Relaxed structures: R-3m AgInO2(01-12) on P63/mmc BN(0001)

3 cells of AgInO2(01-12) on 12 of BN(0001), with [20-2-1] along [11-20]; the film is strained by +3.9% and −3.1% in the plane and −0.2% along its normal. The learned potential PET-MAD placed the film on the substrate, for up to three pairs of terminations. DFT then relaxed up to 6 Å on each side of the interface, with the rest of the substrate held and the rest of the film rigid, and the same atoms of each slab alone.

The interface (27 Ag, 72 B, 27 In, 72 N and 54 O atoms), relaxed in r2SCAN+rVV10:
252
Lattice="-7.5069 0 0 2.5023 -8.6682 0 0 0 56" pbc="T T F"
N -3.737 -7.946 7.063
N -1.235 -7.946 7.063
N 1.268 -7.946 7.063
B -4.988 -7.223 7.064
B -2.486 -7.223 7.064
B 0.017 -7.223 7.064
N -4.988 -5.779 7.063
N -2.486 -5.779 7.063
N 0.016 -5.779 7.063
B -3.737 -5.056 7.064
B -1.235 -5.056 7.064
B 1.268 -5.056 7.064
N -6.239 -3.611 7.063
N -3.737 -3.611 7.063
N -1.235 -3.611 7.063
B -4.988 -2.889 7.064
B -2.486 -2.889 7.064
B 0.017 -2.889 7.064
N -4.988 -1.444 7.063
N -2.486 -1.444 7.063
N 0.017 -1.444 7.063
B -6.239 -0.722 7.064
B -3.737 -0.722 7.064
B -1.235 -0.722 7.064
B -3.763 -7.955 10.387
B -1.261 -7.955 10.387
B 1.242 -7.955 10.387
N -5.014 -7.233 10.386
N -2.512 -7.233 10.386
N -0.01 -7.233 10.386
B -5.014 -5.788 10.387
B -2.512 -5.788 10.387
B -0.01 -5.788 10.387
N -3.763 -5.066 10.386
N -1.261 -5.066 10.386
N 1.241 -5.066 10.386
B -6.265 -3.621 10.387
B -3.763 -3.621 10.387
B -1.261 -3.621 10.387
N -5.014 -2.898 10.386
N -2.512 -2.898 10.386
N -0.01 -2.898 10.386
B -5.014 -1.454 10.387
B -2.512 -1.454 10.387
B -0.01 -1.454 10.387
N -6.266 -0.732 10.386
N -3.763 -0.732 10.386
N -1.261 -0.732 10.386
N -3.753 -7.946 13.755
N -1.251 -7.946 13.755
N 1.251 -7.946 13.755
B -5.005 -7.223 13.755
B -2.502 -7.223 13.755
B 0 -7.223 13.755
N -5.005 -5.779 13.755
N -2.502 -5.779 13.755
N 0 -5.779 13.755
B -3.753 -5.056 13.755
B -1.251 -5.056 13.755
B 1.251 -5.056 13.755
N -6.256 -3.612 13.755
N -3.753 -3.612 13.755
N -1.251 -3.612 13.755
B -5.005 -2.889 13.755
B -2.502 -2.889 13.755
B 0 -2.889 13.755
N -5.005 -1.445 13.755
N -2.502 -1.445 13.755
N 0 -1.445 13.755
B -6.256 -0.722 13.755
B -3.753 -0.722 13.755
B -1.251 -0.722 13.755
B -3.753 -7.946 16.991
B -1.251 -7.946 16.991
B 1.251 -7.946 16.991
N -5.005 -7.223 16.991
N -2.502 -7.223 16.991
N 0 -7.223 16.991
B -5.005 -5.779 16.991
B -2.502 -5.779 16.991
B 0 -5.779 16.991
N -3.753 -5.056 16.991
N -1.251 -5.056 16.991
N 1.251 -5.056 16.991
B -6.256 -3.612 16.991
B -3.753 -3.612 16.991
B -1.251 -3.612 16.991
N -5.005 -2.889 16.991
N -2.502 -2.889 16.991
N 0 -2.889 16.991
B -5.005 -1.445 16.991
B -2.502 -1.445 16.991
B 0 -1.445 16.991
N -6.256 -0.722 16.991
N -3.753 -0.722 16.991
N -1.251 -0.722 16.991
N -3.736 -7.937 20.307
N -1.234 -7.937 20.301
N 1.27 -7.935 20.306
B -4.986 -7.213 20.305
B -2.485 -7.214 20.3
B 0.018 -7.215 20.298
N -4.988 -5.768 20.302
N -2.484 -5.769 20.296
N 0.017 -5.77 20.298
B -3.736 -5.048 20.303
B -1.233 -5.045 20.301
B 1.268 -5.046 20.306
N -6.236 -3.602 20.322
N -3.735 -3.603 20.313
N -1.231 -3.601 20.312
B -4.985 -2.879 20.321
B -2.484 -2.881 20.317
B 0.02 -2.878 20.32
N -4.985 -1.435 20.325
N -2.482 -1.436 20.318
N 0.019 -1.435 20.324
B -6.237 -0.714 20.319
B -3.732 -0.714 20.314
B -1.232 -0.712 20.319
B -1.208 -7.946 23.523
N -2.455 -7.22 23.497
N 0.044 -7.224 23.52
B -4.959 -5.784 23.544
B -2.461 -5.774 23.47
B 0.047 -5.781 23.526
N -3.712 -5.052 23.514
N -1.203 -5.059 23.51
B 1.297 -7.96 23.598
N -4.96 -7.228 23.576
N 1.296 -5.053 23.593
B -3.709 -3.606 23.58
N -2.456 -2.886 23.6
B -2.449 -1.439 23.62
N -3.715 -0.722 23.584
B -3.704 -7.932 23.704
B -1.216 -3.622 23.722
N -4.968 -2.885 23.695
B -4.963 -1.436 23.742
N -1.216 -0.717 23.721
B -6.218 -3.613 23.75
N 0.037 -2.93 24.033
N -6.18 -0.693 24.019
B -0.013 -1.407 24.322
O -0.183 -1.294 25.893
O -3.573 -7.047 26.186
O -1.925 -4.157 26.207
In -0.042 -3.343 26.586
In -5.826 -0.404 26.581
In -1.764 -6.166 26.69
Ag -1.971 -0.446 26.674
Ag -5.361 -6.259 26.795
Ag -3.708 -3.344 26.793
O -1.335 -8.291 27.13
O 0.276 -5.434 27.135
O -5.582 -2.505 27.111
O -0.351 -3.1 28.71
O -6.192 -0.236 28.706
O -2.022 -6.011 28.808
In -1.744 -8.097 29.29
Ag 2.012 -8.091 29.321
In -0.084 -5.189 29.293
In -5.932 -2.3 29.281
Ag -2.166 -2.304 29.311
Ag -3.839 -5.201 29.373
O 0.196 -7.276 29.886
O -5.665 -4.374 29.882
O -3.989 -1.5 29.881
O -2.183 -7.829 31.401
O -0.515 -4.94 31.401
O -6.354 -2.051 31.401
Ag -3.997 -7.027 31.994
In -0.241 -7.024 31.995
In -6.08 -4.135 31.995
Ag -2.329 -4.138 31.994
In -4.412 -1.245 31.995
Ag -0.66 -1.248 31.994
O 1.7 -6.218 32.589
O -4.138 -3.328 32.589
O -2.47 -0.439 32.589
O -0.626 -6.742 34.114
O 1.042 -3.853 34.114
O -4.797 -0.964 34.114
Ag -2.44 -5.94 34.707
In 1.316 -5.937 34.708
Ag -0.771 -3.051 34.707
In -4.523 -3.048 34.708
Ag -6.61 -0.161 34.707
In -2.855 -0.158 34.708
O 1.589 -8.02 35.302
O -4.249 -5.131 35.302
O -2.581 -2.241 35.302
O -0.737 -8.545 36.827
O 0.931 -5.656 36.827
O -4.908 -2.766 36.827
Ag -2.551 -7.743 37.42
In 1.205 -7.74 37.421
In -4.634 -4.85 37.421
Ag -0.882 -4.853 37.42
Ag -6.721 -1.964 37.42
In -2.966 -1.961 37.421
O -4.36 -6.933 38.015
O -2.692 -4.044 38.015
O -1.024 -1.154 38.015
O 0.82 -7.458 39.54
O -5.019 -4.569 39.54
O -3.35 -1.679 39.54
In -4.745 -6.653 40.134
Ag -0.994 -6.656 40.133
In -3.077 -3.763 40.134
Ag 0.675 -3.766 40.133
Ag -5.164 -0.877 40.133
In -1.409 -0.874 40.134
O -2.803 -5.846 40.728
O -1.135 -2.957 40.728
O -6.974 -0.068 40.728
O -5.13 -6.371 42.252
O -3.462 -3.482 42.252
O -1.793 -0.592 42.252
In -4.856 -8.455 42.846
Ag -1.105 -8.458 42.845
In -3.188 -5.566 42.846
Ag 0.564 -5.569 42.845
Ag -5.275 -2.679 42.845
In -1.52 -2.676 42.846
O -2.914 -7.649 43.441
O -1.246 -4.759 43.441
O 0.422 -1.87 43.441
O 2.215 -8.199 44.944
O -3.624 -5.309 44.944
O -1.956 -2.42 44.944
Ag 0.392 -7.387 45.479
Ag -5.447 -4.497 45.479
Ag -3.779 -1.608 45.479
In -3.37 -7.379 45.56
In -1.702 -4.49 45.56
In -0.034 -1.6 45.56
O -1.418 -6.578 46.072
O 0.25 -3.689 46.072
O -5.588 -0.799 46.072
O -3.735 -7.175 47.717
O -2.067 -4.286 47.717
O -0.399 -1.396 47.717
Ag -5.613 -6.331 48.14
Ag -3.945 -3.442 48.14
Ag -2.276 -0.552 48.14
In -1.669 -6.411 48.196
In 0 -3.522 48.196
In -5.839 -0.632 48.196
O -1.557 -8.393 48.84
O 0.111 -5.504 48.84
O -5.728 -2.614 48.84

The strained slab of R-3m AgInO2(01-12) alone (27 Ag, 27 In and 54 O atoms), relaxed in r2SCAN+rVV10:
108
Lattice="-7.5069 0 0 2.5023 -8.6682 0 0 0 35.84" pbc="T T F"
O -3.527 -7.089 6.511
O -1.859 -4.199 6.511
O -0.19 -1.31 6.511
In -1.741 -6.184 7.141
In -0.073 -3.294 7.141
In -5.912 -0.405 7.141
Ag -5.303 -6.261 7.221
Ag -3.635 -3.372 7.221
Ag -1.966 -0.482 7.221
O -1.345 -8.309 7.621
O 0.323 -5.419 7.621
O -5.516 -2.53 7.621
O -2.001 -6.013 9.257
O -0.333 -3.124 9.257
O -6.171 -0.235 9.257
In -1.718 -8.101 9.782
In -0.05 -5.212 9.782
In -5.889 -2.322 9.782
Ag 2.03 -8.098 9.858
Ag -3.808 -5.209 9.858
Ag -2.14 -2.319 9.858
O 0.209 -7.284 10.389
O -5.63 -4.395 10.389
O -3.962 -1.505 10.389
O -2.165 -7.836 11.901
O -0.497 -4.947 11.901
O -6.335 -2.057 11.901
Ag -3.978 -7.034 12.494
In -0.223 -7.031 12.495
In -6.062 -4.141 12.495
Ag -2.31 -4.144 12.494
In -4.394 -1.252 12.495
Ag -0.642 -1.255 12.494
O 1.719 -6.224 13.089
O -4.12 -3.335 13.089
O -2.452 -0.446 13.089
O -0.608 -6.749 14.614
O 1.06 -3.86 14.614
O -4.778 -0.97 14.614
Ag -2.421 -5.947 15.207
In 1.334 -5.944 15.208
In -4.505 -3.054 15.208
Ag -0.753 -3.057 15.207
Ag -6.592 -0.168 15.207
In -2.837 -0.165 15.208
O 1.608 -8.027 15.802
O -4.231 -5.137 15.802
O -2.563 -2.248 15.802
O -0.719 -8.552 17.327
O 0.949 -5.662 17.327
O -4.889 -2.773 17.327
Ag -2.532 -7.749 17.92
In 1.223 -7.746 17.921
In -4.616 -4.857 17.921
Ag -0.864 -4.86 17.92
Ag -6.703 -1.97 17.92
In -2.947 -1.968 17.921
O -4.342 -6.94 18.515
O -2.674 -4.051 18.515
O -1.006 -1.161 18.515
O 0.838 -7.465 20.039
O -5 -4.575 20.039
O -3.332 -1.686 20.039
In -4.727 -6.659 20.633
Ag -0.975 -6.662 20.632
In -3.059 -3.77 20.633
Ag 0.693 -3.773 20.632
Ag -5.146 -0.884 20.632
In -1.39 -0.881 20.633
O -2.785 -5.853 21.227
O -1.117 -2.964 21.227
O -6.955 -0.074 21.227
O -5.111 -6.378 22.752
O -3.443 -3.489 22.752
O -1.775 -0.599 22.752
In -4.838 -8.462 23.346
Ag -1.086 -8.465 23.345
In -3.17 -5.572 23.346
Ag 0.582 -5.575 23.345
Ag -5.257 -2.686 23.345
In -1.501 -2.683 23.346
O -2.896 -7.655 23.94
O -1.228 -4.766 23.94
O 0.441 -1.877 23.94
O 2.233 -8.206 25.444
O -3.606 -5.316 25.444
O -1.937 -2.427 25.444
Ag 0.41 -7.393 25.978
Ag -5.429 -4.504 25.978
Ag -3.76 -1.615 25.978
In -3.352 -7.386 26.06
In -1.684 -4.496 26.06
In -0.016 -1.607 26.06
O -1.4 -6.585 26.572
O 0.269 -3.696 26.572
O -5.57 -0.806 26.572
O -3.717 -7.182 28.217
O -2.049 -4.292 28.217
O -0.381 -1.403 28.217
Ag -5.594 -6.338 28.639
Ag -3.926 -3.448 28.639
Ag -2.258 -0.559 28.639
In -1.65 -6.418 28.696
In 0.018 -3.528 28.696
In -5.821 -0.639 28.696
O -1.539 -8.4 29.339
O 0.13 -5.51 29.339
O -5.709 -2.621 29.339
